Relaxed crystal structures

Sr3NiInO6 (R-3c), relaxed in r2SCAN:
{"group": "R-3c", "cell": {"a": 9.629, "c": 11.102}, "sites": [["Sr", "18e", 0.371, 0, 0.25], ["Ni", "6b", 0, 0, 0], ["In", "6a", 0, 0, 0.25], ["O", "36f", 0.0231, 0.1738, 0.3888]]}

La2NiO4 (Cmce), relaxed in r2SCAN:
{"group": "Cmce", "cell": {"a": 5.454, "b": 12.455, "c": 5.577}, "sites": [["La", "8f", 0, 0.3637, 0.9882], ["Ni", "4a", 0, 0, 0], ["O", "8e", 0.25, 0.9883, 0.25], ["O", "8f", 0, 0.1772, 0.0466]]}

NiAl2O4 (Imma), relaxed in r2SCAN:
{"group": "Imma", "cell": {"a": 5.731, "b": 5.619, "c": 8.057}, "sites": [["Al", "4e", 0, 0.25, 0.1175], ["Ni", "4b", 0, 0, 0.5], ["Al", "4d", 0.25, 0.25, 0.75], ["O", "8h", 0, 0.9846, 0.2462], ["O", "8i", 0.2473, 0.25, 0.984]]}

Y2NiMnO6 (P21/c), relaxed in r2SCAN:
{"group": "P2_1/n", "cell": {"a": 5.212, "b": 5.533, "c": 7.473, "beta": 90.45}, "sites": [["Y", "4e", 0.9813, 0.0713, 0.251], ["Ni", "2b", 0.5, 0, 0], ["Mn", "2c", 0, 0.5, 0], ["O", "4e", 0.104, 0.4667, 0.2425], ["O", "4e", 0.7023, 0.312, 0.0506], ["O", "4e", 0.6833, 0.2918, 0.4451]]}

La2NiVO6 (P21/c), relaxed in r2SCAN:
{"group": "P2_1/n", "cell": {"a": 5.522, "b": 5.472, "c": 7.85, "beta": 90.25}, "sites": [["La", "4e", 0.9954, 0.032, 0.2521], ["Ni", "2b", 0.5, 0, 0], ["V", "2c", 0, 0.5, 0], ["O", "4e", 0.0716, 0.4914, 0.2446], ["O", "4e", 0.7211, 0.2899, 0.0384], ["O", "4e", 0.7056, 0.2722, 0.4631]]}

La2NiVO6 (P21/c), relaxed in r2SCAN+U:
{"group": "P2_1/n", "cell": {"a": 5.528, "b": 5.491, "c": 7.869, "beta": 90.22}, "sites": [["La", "4e", 0.995, 0.032, 0.2522], ["Ni", "2b", 0.5, 0, 0], ["V", "2c", 0, 0.5, 0], ["O", "4e", 0.0738, 0.489, 0.2442], ["O", "4e", 0.7211, 0.2904, 0.04], ["O", "4e", 0.7036, 0.2713, 0.4622]]}

Y2NiWO7 (Imma), relaxed in r2SCAN:
{"group": "Imma", "cell": {"a": 7.321, "b": 7.133, "c": 10.153}, "sites": [["Y", "4a", 0, 0, 0], ["Y", "4c", 0.25, 0.25, 0.25], ["Ni", "4b", 0, 0, 0.5], ["W", "4d", 0.25, 0.25, 0.75], ["O", "4e", 0, 0.25, 0.1181], ["O", "4e", 0, 0.25, 0.3954], ["O", "4e", 0, 0.25, 0.8117], ["O", "16j", 0.2199, 0.0558, 0.6242]]}

La2NiNpO6 (P21/c), relaxed in r2SCAN:
{"group": "P2_1/n", "cell": {"a": 5.762, "b": 5.904, "c": 8.297, "beta": 91.61}, "sites": [["La", "4e", 0.9818, 0.0524, 0.2533], ["Ni", "2b", 0.5, 0, 0], ["Np", "2c", 0, 0.5, 0], ["O", "4e", 0.1155, 0.4585, 0.2574], ["O", "4e", 0.6915, 0.295, 0.059], ["O", "4e", 0.7095, 0.3018, 0.4376]]}

Y2NiReO6 (P21/c), relaxed in r2SCAN:
{"group": "P2_1/n", "cell": {"a": 5.283, "b": 5.693, "c": 7.65, "beta": 90.86}, "sites": [["Y", "4e", 0.9765, 0.0751, 0.252], ["Ni", "2b", 0.5, 0, 0], ["Re", "2c", 0, 0.5, 0], ["O", "4e", 0.1236, 0.452, 0.2483], ["O", "4e", 0.6888, 0.311, 0.0589], ["O", "4e", 0.6805, 0.3015, 0.4363]]}

Ac2NiVO6 (C2/m), relaxed in r2SCAN:
{"group": "C2/m", "cell": {"a": 9.727, "b": 5.521, "c": 5.626, "beta": 125.21}, "sites": [["Ni", "2a", 0, 0, 0], ["Ac", "4i", 0.2501, 0, 0.7501], ["V", "2d", 0, 0.5, 0.5], ["O", "4i", 0.2553, 0, 0.2088], ["O", "8j", 0.0233, 0.2585, 0.2804]]}
